Relaxed structures from a DFT study of gaseous SiCl3(NH3); name: amminetrichlorosilicon

They can include metastable forms and fragments. An ion may have rearranged or come apart. Learned potentials proposed many of the starting structures.

The cation of SiCl3(NH3) (3 Cl, 3 H, 1 N and 1 Si atoms, charge +1, singlet), relaxed in ωB97X-D3(BJ):
8
pbc="F F F"
Si -0.67 -0.541 0.286
Cl -0.391 -2.207 -0.757
Cl -2.308 0.475 -0.186
Cl -0.322 -0.706 2.234
N 0.717 0.578 -0.306
H 1.634 0.164 -0.119
H 0.653 0.747 -1.314
H 0.686 1.488 0.162

The anion of SiCl3(NH3) (3 Cl, 3 H, 1 N and 1 Si atoms, charge -1, singlet), relaxed in ωB97X-D3(BJ):
8
pbc="F F F"
Si 2.159 -0.956 -0.088
Cl 1.355 -0.248 1.823
Cl 1.707 0.839 -1.262
Cl 0.413 -2.126 -0.707
N -1.701 0.751 0.073
H -1.675 -0.214 -0.246
H -1.203 0.726 0.959
H -1.056 1.229 -0.552
